Relaxed crystal structures

TaO2F (P4/mmm), relaxed in r2SCAN:
{"group": "P4/mmm", "cell": {"a": 7.934, "c": 3.796}, "sites": [["Ta", "4j", 0.2382, 0.2382, 0], ["O", "4k", 0.2631, 0.2631, 0.5], ["O", "4l", 0.2518, 0, 0], ["F", "4n", 0.2537, 0.5, 0]]}

TaO2F (P6/mmm), relaxed in r2SCAN:
{"group": "P6/mmm", "cell": {"a": 10.665, "c": 3.779}, "sites": [["Ta", "6l", 0.2187, 0.4374, 0], ["O", "6l", 0.4172, 0.8344, 0], ["O", "6m", 0.2012, 0.4024, 0.5], ["F", "6j", 0.279, 0, 0]]}

CaTa8O18F6 (Pmmm), relaxed in r2SCAN:
{"group": "Pmmm", "cell": {"a": 7.84, "b": 15.542, "c": 3.845}, "sites": [["Ca", "1c", 0, 0, 0.5], ["Ta", "4y", 0.2416, 0.1277, 0], ["Ta", "4y", 0.241, 0.3666, 0], ["O", "4z", 0.2463, 0.1143, 0.5], ["O", "4z", 0.2588, 0.3789, 0.5], ["O", "2i", 0.1884, 0, 0], ["O", "2m", 0, 0.1447, 0], ["O", "4y", 0.2947, 0.2479, 0], ["O", "2m", 0, 0.3559, 0], ["F", "2o", 0.5, 0.0994, 0], ["F", "2o", 0.5, 0.3963, 0], ["F", "2k", 0.2184, 0.5, 0]]}

TaO2F (P-6m2), relaxed in r2SCAN:
{"group": "P-6m2", "cell": {"a": 7.72, "c": 3.789}, "sites": [["Ta", "3j", 0.1574, 0.8426, 0], ["O", "3j", 0.882, 0.118, 0], ["O", "3k", 0.1797, 0.8203, 0.5], ["F", "3j", 0.4548, 0.5452, 0]]}

TaO2F (R32), relaxed in r2SCAN:
{"group": "R32", "cell": {"a": 13.193, "c": 11.717}, "sites": [["Ta", "9d", 0.1804, 0, 0], ["Ta", "18f", 0.1641, 0.0113, 0.3233], ["O", "18f", 0.1592, 0.0018, 0.1655], ["O", "18f", 0.8775, 0.9963, 0.3445], ["O", "18f", 0.334, 0.1207, -0.0008], ["F", "9d", 0.8814, 0, 0], ["F", "9d", 0.4499, 0, 0], ["F", "9e", 0.1788, 0, 0.5]]}
